Relaxed crystal structures

VCr3Ga2C2 (P3m1), relaxed in r2SCAN:
{"group": "P3m1", "cell": {"a": 2.893, "c": 12.664}, "sites": [["V", "1a", 0, 0, 0], ["Cr", "1a", 0, 0, 0.3283], ["Cr", "1b", "1/3", "2/3", 0.4994], ["Cr", "1b", "1/3", "2/3", 0.8257], ["Ga", "1a", 0, 0, 0.6619], ["Ga", "1b", "1/3", "2/3", 0.166], ["C", "1c", "2/3", "1/3", 0.4133], ["C", "1c", "2/3", "1/3", 0.9123]]}

VCr3Ga2C2 (P3m1), no spin, relaxed in r2SCAN:
{"group": "P3m1", "cell": {"a": 2.867, "c": 12.477}, "sites": [["V", "1a", 0, 0, 0], ["Cr", "1a", 0, 0, 0.3319], ["Cr", "1b", "1/3", "2/3", 0.4998], ["Cr", "1b", "1/3", "2/3", 0.8268], ["Ga", "1a", 0, 0, 0.6629], ["Ga", "1b", "1/3", "2/3", 0.1694], ["C", "1c", "2/3", "1/3", 0.4158], ["C", "1c", "2/3", "1/3", 0.9095]]}

Ti6Ga2C (P-3m1), relaxed in PBEsol:
{"group": "P-3m1", "cell": {"a": 5.705, "c": 4.687}, "sites": [["Ti", "6i", 0.8298, 0.1702, 0.256], ["Ga", "2d", "1/3", "2/3", 0.2459], ["C", "1a", 0, 0, 0]]}
